Relaxed surfaces of HfTi2PdS6 (R-3)

Miller indices refer to the conventional cell with roughly a = 6.1 Å, c = 17.8 Å. A slab's termination, or an adsorbate's site, needn't be the most stable one. Unless it was free, the lattice is the bulk crystal's, which may come from another functional.

A (0001) slab (6 Hf, 6 Pd, 36 S and 12 Ti atoms), relaxed in r2SCAN:
60
Lattice="6.067 0 0 0 10.5084 0 0 0 32.9164" pbc="T T F"
Pd 0 0.005 7.962
S 5.07 1.863 9.009
S 4.992 8.7 9.014
S 2.109 10.457 9.016
S 1.985 3.577 9.079
S 4.994 5.212 9.083
S 2.07 6.972 9.077
Ti 6.049 3.505 10.416
Ti 3.047 8.748 10.399
Hf 3.033 1.776 10.475
Hf 6.065 6.978 10.494
Ti 3.016 5.262 10.555
Ti 0.011 10.498 10.558
S 0.953 1.734 11.899
S 4.066 3.543 11.926
S 1.037 5.21 11.937
S 3.99 7.009 11.924
S 1.032 8.817 11.898
S 4.083 10.464 11.888
Pd 6.063 3.493 13.463
Pd 3.036 8.765 13.457
S 5.041 1.799 15.025
S 1.989 3.464 15.025
S 5.105 5.245 15.027
S 2.006 7.055 15.027
S 5.022 8.72 15.026
S 2.073 10.496 15.024
Ti 3.034 1.751 16.339
Ti 0 7.006 16.337
Hf 0 0 16.458
Hf 3.034 5.254 16.458
Ti 0 3.502 16.579
Ti 3.033 8.757 16.578
S 3.994 0.012 17.892
S 1.045 1.788 17.89
S 4.061 3.453 17.89
S 0.962 5.263 17.889
S 4.079 7.045 17.891
S 1.026 8.709 17.892
Pd 3.031 1.743 19.46
Pd 0.004 7.016 19.453
S 1.984 0.045 21.028
S 5.035 1.691 21.019
S 2.077 3.499 20.992
S 5.03 5.298 20.979
S 2.001 6.966 20.99
S 5.114 8.774 21.017
Ti 6.056 0.01 22.358
Hf 0.002 3.531 22.423
Ti 3.051 5.247 22.361
Hf 3.034 8.733 22.441
Ti 3.02 1.76 22.518
Ti 0.018 7.003 22.5
S 3.998 3.536 23.84
S 1.073 5.297 23.834
S 4.082 6.931 23.837
S 3.958 0.051 23.901
S 1.075 1.808 23.903
S 0.997 8.645 23.907
Pd 0 10.503 24.955

A (0001) slab (3 Hf, 3 Pd, 18 S and 6 Ti atoms), relaxed in r2SCAN with the first 14 atoms held:
30
Lattice="6.067 0 0 -3.0335 5.2542 0 0 0 31.3631" pbc="T T F"
S 0.963 1.758 11.919
S -1.992 3.541 11.919
S 1.029 5.209 11.919
Pd 0 3.503 13.472
S -1.029 1.797 15.025
S 1.992 3.464 15.025
S -0.963 5.247 15.025
Ti 3.034 1.751 16.352
Hf 0 0 16.458
Ti 0 3.503 16.565
S 3.996 0.007 17.891
S 1.041 1.79 17.891
S 4.063 3.457 17.891
Pd 3.034 1.751 19.444
Pd 0 0 7.965
S -1.009 1.833 9.034
S 1.951 3.464 9.034
S -0.942 5.212 9.034
Ti 0 3.503 10.411
Hf 3.034 1.751 10.505
Ti 0 0 10.585
S 2.001 0.04 21.001
S 5.031 1.713 21.001
S 2.068 3.501 21.001
Ti 0 0 22.35
Ti 3.034 1.751 22.516
Hf 0 3.503 22.46
S 4.092 0.055 23.845
S 1.035 1.683 23.845
S 3.973 3.516 23.845

A (11-26) slab (5 Hf, 5 Pd, 30 S and 10 Ti atoms), relaxed in r2SCAN:
50
Lattice="9.2057 0 0 -3.9985 9.718 0 0 0 27.0155" pbc="T T F"
S 2.063 0.924 7.698
S 0.545 4.009 7.7
S 0.052 7.446 8.028
Ti 0.972 2.299 9.193
Ti -0.224 5.442 9.296
Hf -1.534 8.903 9.317
S 8.095 1.353 9.563
S 6.77 4.728 9.55
S 5.466 7.912 9.609
Pd 1.222 8.041 9.996
S 0.77 4.063 10.96
S 2.023 0.908 11.057
S -0.649 7.2 11.17
Ti 6.293 6.388 11.321
Hf 7.589 3.107 11.359
Ti 5.025 9.642 11.415
Pd 2.982 3.139 11.508
S 2.706 8.741 11.707
S 5.31 2.192 11.776
S 4.076 5.4 11.752
S -0.628 1.585 13.042
S -3.312 8.129 13.05
S 7.196 4.832 13.124
Ti 6.234 0.663 13.487
Ti 5.017 3.966 13.529
Pd -0.977 7.174 13.508
Hf 3.626 7.174 13.508
S 0.056 9.516 13.891
S 2.674 3.044 13.974
S 1.359 6.218 13.966
S 5.941 2.437 15.239
S 4.546 5.606 15.308
S 3.177 8.947 15.264
Pd 8.269 1.49 15.507
Ti 2.228 4.706 15.601
Hf 3.662 1.522 15.656
Ti 0.96 7.959 15.695
S -1.304 7.147 15.846
S 0.022 3.721 15.958
S 1.275 0.566 16.055
Pd 6.031 6.306 17.02
S 1.787 6.435 17.406
S 3.156 3.277 17.452
S 0.482 9.619 17.465
Hf -0.419 5.445 17.699
Ti -1.729 8.905 17.72
Ti 1.073 2.33 17.822
S -2.005 6.902 18.988
S 1.5 0.62 19.316
S -0.018 3.705 19.317

A (2-1-16) slab (5 Hf, 5 Pd, 30 S and 10 Ti atoms), relaxed in r2SCAN:
50
Lattice="9.2057 0 0 -3.9985 9.718 0 0 0 24.2037" pbc="T T F"
S 4.589 9.438 7.525
S 7.426 3.014 7.555
S 5.962 6.344 7.555
S 4.344 1.668 7.753
S 2.907 5.077 7.762
Hf 5.126 3.978 8.027
Ti 6.47 0.768 8.108
Ti 3.676 7.275 8.145
S 1.569 8.3 8.099
S 0.945 2.162 9.542
S -0.505 5.61 9.55
Pd 1.517 4.396 9.672
S -1.74 8.705 9.738
Ti -1.213 3.288 9.906
Ti -2.636 6.518 9.853
Pd 0.579 9.624 9.975
Hf 5.189 9.676 10.021
S 5.659 4.158 10.339
S 6.891 1.026 10.363
S 4.18 7.39 10.363
S 3.577 1.431 11.72
Ti 1.465 2.518 11.911
S 2.371 4.731 11.861
S 0.875 8 11.893
Hf 0 5.682 12.102
Pd 4.603 5.682 12.102
S -0.875 3.363 12.31
S -2.371 6.632 12.342
Ti -1.465 8.845 12.292
S 0.422 0.215 12.484
S 6.314 0.619 13.841
S 5.026 3.973 13.841
S 3.547 7.206 13.865
Pd -0.579 1.739 14.228
Hf 4.016 1.687 14.183
Ti 1.213 8.075 14.298
Ti 2.636 4.845 14.351
S 1.74 2.658 14.466
Pd -1.517 6.968 14.531
S 0.505 5.753 14.654
S -0.945 9.201 14.662
Ti 6.734 0.877 16.096
S 7.636 3.063 16.105
Ti 5.53 4.088 16.059
Hf 4.079 7.386 16.176
S 6.299 6.286 16.441
S 4.861 9.695 16.45
S 3.243 5.019 16.648
S 1.78 8.349 16.648
S 4.616 1.925 16.679

A (10-17) slab (5 Hf, 5 Pd, 30 S and 10 Ti atoms), relaxed in r2SCAN with the first 21 atoms held:
50
Lattice="6.067 0 0 -3.0335 13.6371 0 0 0 28.3479" pbc="T T F"
Hf 3.034 4.724 11.873
S 1.041 8.465 12.102
S 2.004 2.481 12.374
Ti 0 6.345 12.544
S -2.071 10.068 12.883
Pd 3.034 0.267 13.023
S 5.104 4.102 13.164
Ti 3.034 7.826 13.503
S 1.029 11.69 13.673
S 1.992 5.705 13.945
Hf 0 9.447 14.174
S -1.992 13.189 14.403
S -1.029 7.204 14.675
Ti 3.034 11.068 14.845
S 3.996 1.155 15.184
Pd 0 4.99 15.324
S 2.071 8.826 15.465
Ti 0 12.55 15.804
S 1.029 2.776 15.974
S -1.041 10.429 16.246
Hf 0 0.534 16.475
S -1.646 12.04 7.722
S 4.135 0.506 8.309
Pd 0.065 4.01 8.891
S 1.135 1.926 8.969
Ti 0.137 12.215 9.052
Hf -2.894 13.283 9.476
S 3.977 3.67 9.766
S 1.934 11.049 9.766
Ti 3.059 1.604 10.341
S 0.993 5.399 10.586
Pd 2.94 9.202 10.918
S -0.909 12.902 10.969
Ti -0.022 3.019 11.232
S 4.066 6.974 11.335
S 5.112 0.879 11.583
S 4.018 4.359 16.74
S 2.012 11.914 17.014
Ti 3.04 2.209 17.181
S 0.942 5.965 17.394
Pd 3.16 9.63 17.433
S -0.943 13.613 17.753
Ti -0.021 3.605 17.985
S 5.003 1.581 18.544
S 4.156 7.764 18.588
Hf 2.931 5.506 18.872
S 1.993 3.161 19.232
Ti -0.098 6.617 19.316
S 5.025 4.662 20.031
S 1.691 6.703 20.655

A (0001) slab (4 Hf, 4 Pd, 24 S and 8 Ti atoms), relaxed in r2SCAN:
40
Lattice="6.067 0 0 0 10.5084 0 0 0 26.9443" pbc="T T F"
Pd 0 0.01 7.971
S 5.067 1.867 9.012
S 4.999 8.698 9.012
S 2.114 10.46 9.016
S 1.986 3.577 9.085
S 4.996 5.215 9.088
S 2.072 6.971 9.079
Ti 6.048 3.506 10.416
Ti 3.053 8.75 10.39
Hf 3.033 1.779 10.483
Hf 0.003 6.977 10.502
Ti 3.018 5.265 10.563
Ti 0.016 10.498 10.565
S 0.95 1.738 11.904
S 4.069 3.543 11.93
S 1.039 5.207 11.941
S 3.993 7.012 11.924
S 1.039 8.821 11.898
S 4.085 10.461 11.888
Pd 6.053 3.481 13.482
Pd 3.048 8.779 13.462
S 2.083 0.013 15.041
S 1.994 3.439 15.046
S 5.107 5.248 15.02
S 1.995 7.052 15.003
S 5.031 8.717 15.014
S 5.016 1.799 15.056
Ti 3.018 1.762 16.38
Hf 3.03 5.283 16.442
Ti 0.015 6.995 16.381
Ti 3.052 8.754 16.528
Hf 0.001 10.481 16.461
Ti 6.047 3.509 16.555
S 0.919 1.8 17.928
S 4.102 3.562 17.932
S 0.961 5.289 17.865
S 4.105 7.044 17.857
S 1.047 8.683 17.859
S 4.034 10.392 17.932
Pd 3.033 1.741 18.974

A (0001) slab with F added as an adsorbate (1 F, 4 Hf, 4 Pd, 24 S and 8 Ti atoms), relaxed in r2SCAN with the first 21 atoms held:
41
Lattice="6.067 0 0 0 10.5084 0 0 0 26.9443" pbc="T T F"
Pd 0 0.01 6.721
S 5.067 1.867 7.762
S 1.986 3.577 7.835
S 4.996 5.215 7.838
S 2.072 6.971 7.829
S 4.999 8.698 7.762
S 2.114 10.46 7.766
Ti 3.053 8.75 9.14
Hf 3.033 1.779 9.233
Ti 6.048 3.506 9.166
Ti 3.018 5.265 9.313
Hf 0.003 6.977 9.252
Ti 0.016 10.498 9.315
S 1.039 8.821 10.648
S 4.085 10.461 10.638
S 0.95 1.738 10.654
S 4.069 3.543 10.68
S 1.039 5.207 10.691
S 3.993 7.012 10.674
Pd 6.053 3.481 12.232
Pd 3.048 8.779 12.212
S 1.939 7.089 13.597
S 1.958 3.383 13.712
S 5.073 5.224 13.664
S 1.897 0.039 13.938
S 5.051 8.882 13.875
S 5.055 1.669 14.022
Hf 2.927 5.287 15.001
Ti 5.968 7.033 15.04
Ti 2.983 8.761 15.135
Ti 2.999 1.739 15.252
Ti 5.948 3.513 15.3
Hf 0.011 10.461 15.88
S 0.917 5.293 16.495
S 4.057 7.014 16.469
S 3.956 3.738 16.612
S 1.123 8.329 16.585
S 1.174 2.091 16.744
S 3.654 10.412 16.742
Pd 4.821 1.89 17.493
F 0.1 10.385 17.883

A (0001) slab with F added as an adsorbate (1 F, 4 Hf, 4 Pd, 24 S and 8 Ti atoms), relaxed in r2SCAN with the first 21 atoms held:
41
Lattice="6.067 0 0 0 10.5084 0 0 0 26.9443" pbc="T T F"
Pd 0 0.01 6.721
S 5.067 1.867 7.762
S 1.986 3.577 7.835
S 4.996 5.215 7.838
S 2.072 6.971 7.829
S 4.999 8.698 7.762
S 2.114 10.46 7.766
Ti 3.053 8.75 9.14
Hf 3.033 1.779 9.233
Ti 6.048 3.506 9.166
Ti 3.018 5.265 9.313
Hf 0.003 6.977 9.252
Ti 0.016 10.498 9.315
S 1.039 8.821 10.648
S 4.085 10.461 10.638
S 0.95 1.738 10.654
S 4.069 3.543 10.68
S 1.039 5.207 10.691
S 3.993 7.012 10.674
Pd 6.053 3.481 12.232
Pd 3.048 8.779 12.212
S 2.019 7.007 13.632
S 2.072 0.051 13.728
S 5.081 8.745 13.659
S 5.206 5.124 13.905
S 5.058 1.909 14.011
S 1.845 3.395 14.022
Ti 6.057 7.012 15.041
Hf 3.053 5.282 15.134
Ti 3.024 8.759 15.103
Hf 6.055 10.478 15.206
Ti 3.066 1.719 15.275
Ti 0.101 3.568 16.063
S 4.13 7.078 16.492
S 1.071 8.674 16.515
S 1.114 5.659 16.634
S 3.925 10.229 16.632
S 1.212 1.514 16.793
S 3.851 3.531 16.774
Pd 4.936 1.535 17.47
F 0.233 3.682 17.942

A (0001) slab (4 Hf, 4 Pd, 24 S and 8 Ti atoms), relaxed in r2SCAN with the first 21 atoms held:
40
Lattice="6.067 0 0 0 10.5084 0 0 0 26.9443" pbc="T T F"
Pd 0 0.01 6.721
S 5.067 1.867 7.762
S 1.986 3.577 7.835
S 4.996 5.215 7.838
S 2.072 6.971 7.829
S 4.999 8.698 7.762
S 2.114 10.46 7.766
Ti 3.053 8.75 9.14
Hf 3.033 1.779 9.233
Ti 6.048 3.506 9.166
Ti 3.018 5.265 9.313
Hf 0.003 6.977 9.252
Ti 0.016 10.498 9.315
S 1.039 8.821 10.648
S 4.085 10.461 10.638
S 0.95 1.738 10.654
S 4.069 3.543 10.68
S 1.039 5.207 10.691
S 3.993 7.012 10.674
Pd 6.053 3.481 12.232
Pd 3.048 8.779 12.212
S 1.98 7.06 13.728
S 2.073 0.018 13.796
S 1.983 3.414 13.806
S 5.131 5.22 13.778
S 5.052 8.743 13.765
S 5.054 1.8 13.866
Hf 3.015 5.287 15.126
Ti 6.05 6.998 15.111
Ti 3.052 1.747 15.191
Ti 3.053 8.751 15.23
Hf 0.023 10.472 15.282
Ti 0.005 3.507 15.403
S 0.962 5.298 16.623
S 4.087 7.035 16.57
S 1.04 8.648 16.617
S 1.229 1.794 16.723
S 4.002 3.629 16.681
S 3.935 10.329 16.701
Pd 5.079 1.716 17.332
